Relaxed surfaces of TiTaSbO6 (P-1)

Miller indices refer to the conventional cell with roughly a = 4.9 Å, b = 5.6 Å, c = 8.7 Å, alpha = 91.3°, beta = 106.3°, gamma = 90.4°. A slab's termination, or an adsorbate's site, needn't be the most stable one. Unless it was free, the lattice is the bulk crystal's, which may come from another functional.

A (001) slab (24 O, 4 Sb, 4 Ta and 4 Ti atoms), relaxed in r2SCAN+U with the first 14 atoms held:
36
Lattice="4.8371 0 0 -0.0488 5.5036 0 0 0 30.3798" pbc="T T F"
O 3.212 1.953 12.339
O 3.972 4.691 12.345
Sb 4.587 1.046 13.484
Sb 2.612 3.714 13.475
O 3.227 0.069 14.614
O 3.987 2.807 14.62
O 1.366 1.933 15.76
O 0.948 4.648 15.779
Ta 2.35 0.499 16.369
Ti 0.017 3.235 16.367
O 3.893 1.434 17.127
O 3.286 4.192 17.113
O 0.885 3.078 18.142
O 1.493 0.321 18.156
O 3.763 2.122 7.362
O 3.398 4.844 7.383
Ta 4.648 0.712 8.155
Ti 2.527 3.442 8.175
O 1.448 1.697 8.642
O 0.864 4.453 8.723
O 3.904 0.596 9.849
O 3.3 3.334 9.832
Ta 0.066 4.317 10.647
Ti 2.337 1.609 10.659
O 1.446 0.075 11.127
O 0.952 2.785 11.14
Ti 4.774 1.309 18.987
Ta 2.421 4.04 18.968
O 3.404 2.579 19.5
O 3.784 5.364 19.49
O 0.803 1.695 20.637
O 1.522 4.426 20.653
Sb 2.018 0.917 21.994
Sb 0.26 3.636 21.977
O 0.623 5.344 22.923
O 1.605 2.605 22.953
